Relaxed surfaces of ScClBr2 (C2/m)

Miller indices refer to the conventional cell with roughly a = 13.9 Å, b = 3.8 Å, c = 9.6 Å, beta = 112.8°. A slab's termination, or an adsorbate's site, needn't be the most stable one. Unless it was free, the lattice is the bulk crystal's, which may come from another functional.

A (100) slab (8 Br, 4 Cl and 4 Sc atoms), relaxed in r2SCAN+D4:
16
Lattice="3.7963 0 0 0 9.5514 0 0 0 24.8315" pbc="T T F"
Br 0 1.62 7.436
Br 0 7.375 7.466
Cl 1.898 4.501 8.497
Sc 1.898 2.108 9.214
Sc 1.898 6.888 9.247
Cl 1.898 9.279 9.975
Br 0 2.594 10.991
Br 0 6.411 11.027
Br 1.898 0.468 13.804
Br 1.898 4.285 13.84
Cl 0 7.152 14.857
Sc 0 4.771 15.617
Sc 0 9.543 15.585
Cl 0 2.379 16.335
Br 1.898 5.259 17.396
Br 1.898 9.056 17.366
